Relaxed crystal structures

LaV2OF5 (P4/mmm), relaxed in r2SCAN+U:
{"group": "P4/mmm", "cell": {"a": 4.228, "c": 6.673}, "sites": [["La", "1b", 0, 0, 0.5], ["V", "2f", 0, 0.5, 0], ["O", "1a", 0, 0, 0], ["F", "1c", 0.5, 0.5, 0], ["F", "4i", 0, 0.5, 0.3119]]}

LiV4OF7 (P4mm), relaxed in r2SCAN+U:
{"group": "P4mm", "cell": {"a": 4.28, "c": 8.189}, "sites": [["V", "2c", 0.5, 0, 0], ["O", "1a", 0, 0, 0.0206], ["F", "1b", 0.5, 0.5, 0.0059], ["Li", "1a", 0, 0, 0.2413], ["F", "2c", 0.5, 0, 0.2685], ["V", "2c", 0.5, 0, 0.5173], ["F", "1a", 0, 0, 0.4988], ["F", "1b", 0.5, 0.5, 0.5126], ["F", "2c", 0.5, 0, 0.753]]}

V4OF6 (P4/mmm), relaxed in r2SCAN+U:
{"group": "P4/mmm", "cell": {"a": 4.18, "c": 7.837}, "sites": [["V", "2f", 0, 0.5, 0], ["V", "2e", 0, 0.5, 0.5], ["O", "1a", 0, 0, 0], ["F", "1b", 0, 0, 0.5], ["F", "1d", 0.5, 0.5, 0.5], ["F", "4i", 0, 0.5, 0.2469]]}
